Relaxed crystal structures

HgRe2O8 (P-3), relaxed in r2SCAN+rVV10:
{"group": "P-3", "cell": {"a": 5.468, "c": 7.338}, "sites": [["Hg", "1a", 0, 0, 0], ["Re", "2d", "1/3", "2/3", 0.2672], ["O", "2d", "1/3", "2/3", 0.499], ["O", "6g", 0.0438, 0.3575, 0.1878]]}

LiReO4 (I-4), relaxed in r2SCAN+rVV10:
{"group": "I-4", "cell": {"a": 5.504, "c": 8.397}, "sites": [["Re", "2a", 0, 0, 0], ["Li", "2c", 0, 0.5, 0.25], ["O", "8g", 0.1016, 0.2354, 0.1181]]}

LiReO4 (Cmcm), relaxed in r2SCAN+rVV10:
{"group": "Cmcm", "cell": {"a": 5.743, "b": 8.492, "c": 6.283}, "sites": [["Li", "4a", 0, 0, 0], ["Re", "4c", 0, 0.3568, 0.25], ["O", "8f", 0, 0.2404, 0.0267], ["O", "8g", 0.2461, 0.4764, 0.25]]}

KReO4 (I41/amd), relaxed in r2SCAN+rVV10:
{"group": "I4_1/amd", "origin": 2, "cell": {"a": 7.918, "c": 7.152}, "sites": [["K", "4a", 0, 0.75, 0.125], ["Re", "4b", 0, 0.25, 0.375], ["O", "16h", 0, 0.4264, 0.2328]]}

LiReO4 (P31c), relaxed in r2SCAN+rVV10:
{"group": "P31c", "cell": {"a": 5.566, "c": 9.837}, "sites": [["Re", "2b", "1/3", "2/3", 0], ["Li", "2b", "1/3", "2/3", 0.3686], ["O", "2b", "1/3", "2/3", 0.1754], ["O", "6c", 0.3901, 0.4071, 0.9415]]}

NaReO4 (Cmcm), relaxed in r2SCAN+rVV10:
{"group": "Cmcm", "cell": {"a": 6.056, "b": 9.023, "c": 6.834}, "sites": [["Na", "4a", 0, 0, 0], ["Re", "4c", 0, 0.363, 0.25], ["O", "8f", 0, 0.254, 0.0437], ["O", "8g", 0.2341, 0.4744, 0.25]]}

KReO4 (Cmcm), relaxed in r2SCAN+rVV10:
{"group": "Cmcm", "cell": {"a": 6.35, "b": 7.98, "c": 8.31}, "sites": [["K", "4a", 0, 0, 0], ["Re", "4c", 0, 0.4483, 0.25], ["O", "8f", 0, 0.3264, 0.0785], ["O", "8g", 0.2267, 0.5694, 0.25]]}
